Relaxed structures: Al0.4375Ga0.5625Sb/Al0.5Ga0.5Sb on In0.25Al0.75Sb(001)

Each layer is strained to the substrate's lattice, and an alloy is one quasirandom cell.

Bulk Al0.4375Ga0.5625Sb, strained in its (001) plane (7 Al, 9 Ga and 16 Sb atoms), relaxed in r2SCAN+rVV10:
32
Lattice="8.8459 0 0 0 8.8459 0 0 0 12.0473" pbc="T T T"
Ga 4.428 4.428 0.76
Al 8.842 4.427 0.759
Ga 4.428 8.842 0.76
Al 8.842 8.841 0.759
Sb 2.222 4.434 2.26
Sb 6.624 4.424 2.269
Sb 2.221 8.836 2.263
Sb 6.625 8.845 2.273
Al 2.218 2.215 3.768
Ga 6.627 2.214 3.769
Ga 2.218 6.632 3.769
Ga 6.627 6.631 3.769
Sb 4.434 2.212 5.279
Sb 8.836 2.22 5.267
Sb 4.424 6.634 5.27
Sb 8.845 6.626 5.259
Ga 4.427 4.427 6.769
Ga 8.841 4.427 6.769
Ga 4.428 8.842 6.768
Al 8.842 8.842 6.77
Sb 2.222 0 8.272
Sb 2.214 4.424 8.267
Sb 6.632 4.433 8.276
Sb 6.624 8.836 8.282
Al 2.217 2.213 9.785
Al 6.629 2.212 9.787
Al 2.216 6.633 9.783
Ga 6.627 6.632 9.785
Sb 0 2.212 11.295
Sb 4.423 2.214 11.309
Sb 4.432 6.633 11.301
Sb 8.836 6.634 11.286

A superlattice of the two layers (22 Al, 26 Ga and 48 Sb atoms), relaxed in r2SCAN:
96
Lattice="8.8459 0 0 0 8.8459 0 0 0 36.1612" pbc="T T T"
Ga 4.429 4.428 0.756
Al 8.843 4.427 0.753
Ga 4.428 8.841 0.757
Al 8.843 8.841 0.754
Sb 6.627 0 2.268
Sb 2.222 4.433 2.255
Sb 6.625 4.423 2.265
Sb 2.22 8.836 2.259
Al 2.218 2.215 3.765
Ga 6.626 2.215 3.768
Ga 2.219 6.631 3.766
Ga 6.627 6.631 3.766
Sb 4.432 2.212 5.278
Sb 8.836 2.22 5.266
Sb 0 6.628 5.258
Sb 4.423 6.634 5.27
Ga 4.428 4.427 6.771
Ga 8.841 4.428 6.768
Ga 4.429 8.842 6.77
Al 8.842 8.843 6.771
Sb 2.222 0 8.273
Sb 2.214 4.423 8.268
Sb 6.632 4.432 8.277
Sb 6.625 8.836 8.282
Al 2.217 2.213 9.785
Al 6.629 2.212 9.789
Al 2.215 6.634 9.782
Ga 6.627 6.632 9.784
Sb 0.001 2.211 11.294
Sb 4.423 2.214 11.308
Sb 4.432 6.632 11.298
Sb 8.835 6.634 11.285
Ga 4.429 4.428 12.807
Al 8.843 4.427 12.803
Ga 4.429 8.841 12.807
Al 8.843 8.841 12.804
Sb 6.627 0 14.318
Sb 2.222 4.433 14.306
Sb 6.625 4.423 14.315
Sb 2.22 8.836 14.309
Al 2.217 2.214 15.815
Ga 6.626 2.214 15.817
Ga 2.219 6.631 15.815
Ga 6.627 6.631 15.816
Sb 4.432 2.212 17.328
Sb 8.835 2.219 17.315
Sb 0 6.628 17.307
Sb 4.423 6.634 17.32
Ga 4.427 4.427 18.821
Ga 8.841 4.428 18.816
Ga 4.428 8.842 18.821
Al 8.842 8.843 18.821
Sb 2.221 0 20.326
Sb 2.21 4.423 20.316
Sb 6.635 4.431 20.325
Sb 6.625 8.836 20.334
Al 2.215 2.215 21.835
Al 6.63 2.214 21.839
Al 2.214 6.631 21.833
Ga 6.629 6.629 21.833
Sb 0 2.211 23.348
Sb 4.432 6.626 23.347
Sb 8.835 6.635 23.339
Sb 4.423 2.222 23.357
Ga 4.428 4.429 24.861
Al 8.843 4.427 24.857
Al 4.427 8.842 24.863
Al 8.842 8.841 24.861
Sb 6.634 0 26.38
Sb 2.222 4.433 26.362
Sb 6.626 4.423 26.371
Sb 2.211 8.835 26.371
Al 2.214 2.215 27.875
Ga 6.629 2.217 27.878
Ga 2.215 6.628 27.877
Ga 6.63 6.629 27.877
Sb 4.432 2.212 29.386
Sb 8.836 2.222 29.379
Sb -0.001 6.625 29.371
Sb 4.423 6.634 29.378
Ga 4.428 4.427 30.879
Ga 8.841 4.428 30.881
Ga 4.429 8.842 30.879
Al 8.842 8.843 30.881
Sb 2.222 0 32.384
Sb 2.214 4.423 32.378
Sb 6.632 4.432 32.388
Sb 6.625 8.836 32.393
Al 2.217 2.213 33.896
Al 6.629 2.212 33.899
Al 2.215 6.633 33.893
Ga 6.627 6.632 33.895
Sb 0.001 2.211 35.405
Sb 4.423 2.215 35.419
Sb 4.432 6.632 35.409
Sb 8.835 6.634 35.395
